Relaxed structures: P-6m2 MoP(10-10) on P-1 HfZrO4(001) [baddeleyite (001)]

5 cells of MoP(10-10) on 2 of HfZrO4(001), with [1-216] along [1-10]; the film is strained by +2.1% and +1.4% in the plane and −1.1% along its normal. The learned potential PET-MAD placed the film on the substrate, for up to three pairs of terminations. DFT then relaxed up to 6 Å on each side of the interface, with the rest of the substrate held and the rest of the film rigid, and the same atoms of each slab alone.

The strained slab of P-6m2 MoP(10-10) alone (25 Mo and 25 P atoms), relaxed in r2SCAN+rVV10:
50
Lattice="-5.1058 5.1936 0 -5.1307 -5.1936 0 0 0 25.6" pbc="T T F"
P -4.331 -3.036 6.931
P -7.397 -1.996 6.936
P -3.297 0.081 6.931
P -6.369 1.119 6.931
P -5.334 4.235 6.931
Mo -2.28 -1.997 7.928
Mo -5.348 -0.958 7.929
Mo -8.418 0.081 7.928
Mo -1.247 1.118 7.928
Mo -4.317 2.157 7.928
P -4.845 -4.594 9.731
P -3.814 -1.478 9.731
P -6.883 -0.438 9.73
P -2.783 1.637 9.729
P -5.851 2.676 9.731
Mo -5.864 -2.516 10.632
Mo -1.764 -0.44 10.632
Mo -4.833 0.6 10.632
Mo -7.901 1.639 10.632
Mo -3.801 3.715 10.632
P -4.329 -3.036 12.479
P -7.398 -1.997 12.479
P -3.298 0.08 12.479
P -6.367 1.119 12.479
P -5.336 4.235 12.479
Mo -2.28 -1.997 13.39
Mo -5.348 -0.958 13.39
Mo -8.417 0.081 13.39
Mo -1.249 1.119 13.39
Mo -4.317 2.158 13.39
P -4.849 -4.594 15.249
P -3.817 -1.478 15.249
P -6.886 -0.439 15.249
P -2.786 1.638 15.249
P -5.855 2.677 15.249
Mo -5.866 -2.518 16.149
Mo -1.767 -0.441 16.149
Mo -4.835 0.598 16.149
Mo -7.904 1.637 16.149
Mo -3.804 3.714 16.149
P -4.331 -3.038 18.056
P -7.4 -1.999 18.056
P -3.3 0.078 18.056
P -6.369 1.117 18.056
P -5.338 4.233 18.056
Mo -2.281 -1.998 18.701
Mo -5.35 -0.96 18.701
Mo -8.418 0.079 18.701
Mo -1.25 1.118 18.701
Mo -4.318 2.156 18.701

The interface (16 Hf, 25 Mo, 64 O, 25 P and 16 Zr atoms), relaxed in r2SCAN+rVV10:
146
Lattice="-5.1058 5.1936 0 -5.1307 -5.1936 0 0 0 48" pbc="T T F"
O -7.01 -1.061 7.096
O -1.892 -1.061 7.096
O -4.662 -3.581 7.417
O -4.649 1.612 7.417
Hf -3.125 -2.327 8.02
Hf -3.113 2.866 8.02
Zr -5.858 0.219 8.225
Zr -0.74 0.219 8.225
O -4.362 -1.016 8.761
O -4.349 4.178 8.761
O -7.433 1.336 9.156
O -2.315 1.336 9.156
O -7.093 -1.351 9.679
O -1.974 -1.351 9.679
O -5.138 -4.221 10.196
O -5.126 0.973 10.196
Zr -8.574 -0.189 10.59
Zr -3.456 -0.189 10.59
Hf -6.318 -2.779 10.973
Hf -6.305 2.415 10.973
O -4.654 -1.647 11.337
O -4.642 3.546 11.337
O -7.881 1.329 11.923
O -2.763 1.329 11.923
O -7.433 -1.22 12.24
O -2.314 -1.22 12.24
O -5.581 -3.424 12.911
O -5.569 1.769 12.911
Hf -3.854 -2.354 13.188
Hf -3.841 2.839 13.188
Zr -6.75 0.25 13.616
Zr -1.632 0.25 13.616
O -5.022 -0.838 13.891
O -5.01 4.355 13.891
O -8.329 1.379 14.604
O -3.211 1.379 14.604
O -7.831 -1.323 14.819
O -2.713 -1.323 14.819
O -6.02 0.894 15.532
O -0.902 0.894 15.532
Zr -9.411 -0.194 15.807
Zr -4.292 -0.194 15.807
Hf -7.201 -2.783 16.235
Hf -7.189 2.41 16.235
O -5.474 -1.713 16.512
O -5.461 3.48 16.512
O -8.753 1.296 17.215
O -3.635 1.296 17.215
O -8.27 -1.251 17.431
O -3.152 -1.251 17.431
O -6.444 -3.435 18.135
O -6.431 1.758 18.135
Hf -4.716 -2.366 18.412
Hf -4.704 2.828 18.412
Zr -7.612 0.239 18.84
Zr -2.494 0.239 18.84
O -5.885 -0.85 19.115
O -5.872 4.344 19.115
O -4.086 -3.826 19.827
O -4.074 1.368 19.827
O -8.694 -1.334 20.043
O -3.575 -1.334 20.043
O -6.883 0.883 20.756
O -1.764 0.883 20.756
Zr -5.155 -0.206 21.031
Zr -5.142 4.988 21.031
Hf -2.945 -2.794 21.459
Hf -2.933 2.399 21.459
O -6.336 -1.725 21.736
O -6.324 3.469 21.736
O -4.513 -3.907 22.429
O -4.49 1.284 22.435
O -4.005 -1.261 22.666
O -4.007 3.931 22.662
O -7.345 1.84 23.421
O -2.212 1.851 23.409
Hf -5.573 -2.371 23.649
Hf -5.6 2.858 23.687
Zr -8.481 0.218 24.008
Zr -3.323 0.233 24.025
O -6.604 -0.693 24.173
O -1.482 -0.648 24.197
O -4.859 -3.806 25.04
O -4.859 1.395 25.034
O -4.349 3.904 25.333
O -4.343 -1.314 25.352
O -7.757 0.744 25.957
O -2.559 0.813 25.968
Zr -6.031 -0.244 26.156
Zr -0.856 -0.133 26.283
O -6.769 3.217 26.434
Hf -3.462 -2.777 26.569
O -7.018 -1.864 26.573
Hf -3.63 2.401 26.561
O -5.228 -3.545 27.593
O -4.785 0.784 27.552
P -5.673 -2.793 29.026
P -1.632 -0.561 29.008
P -7.68 1.489 29.049
P -3.713 3.529 28.99
P -4.65 0.478 29.158
Mo -3.65 -1.646 29.99
Mo -6.729 -0.655 30.003
Mo -9.781 0.391 30.062
Mo -2.599 1.513 30.061
Mo -5.717 2.552 30.099
P -5.19 -1.126 31.83
P -8.235 -0.084 31.848
P -2.142 -2.144 31.883
P -1.089 0.952 31.88
P -4.162 2.005 31.898
Mo -4.171 -3.207 32.77
Mo -7.236 -2.154 32.762
Mo -3.144 -0.079 32.764
Mo -6.208 0.959 32.768
Mo -5.175 4.09 32.764
P -5.706 -2.678 34.615
P -1.606 -0.601 34.615
P -4.674 0.438 34.615
P -7.743 1.477 34.615
P -3.643 3.554 34.615
Mo -3.656 -1.639 35.527
Mo -6.725 -0.6 35.527
Mo -9.793 0.438 35.527
Mo -2.625 1.477 35.527
Mo -5.693 2.516 35.527
P -5.194 -1.12 37.386
P -8.262 -0.082 37.386
P -1.094 0.957 37.386
P -4.162 1.996 37.386
P -7.231 3.035 37.386
Mo -4.174 -3.199 38.286
Mo -7.242 -2.16 38.286
Mo -3.143 -0.083 38.286
Mo -6.211 0.956 38.286
Mo -5.18 4.072 38.286
P -5.707 -2.68 40.193
P -1.608 -0.603 40.193
P -4.676 0.436 40.193
P -7.745 1.475 40.193
P -3.645 3.552 40.193
Mo -3.657 -1.641 40.839
Mo -6.726 -0.602 40.839
Mo -9.794 0.437 40.839
Mo -2.626 1.475 40.839
Mo -5.694 2.514 40.839
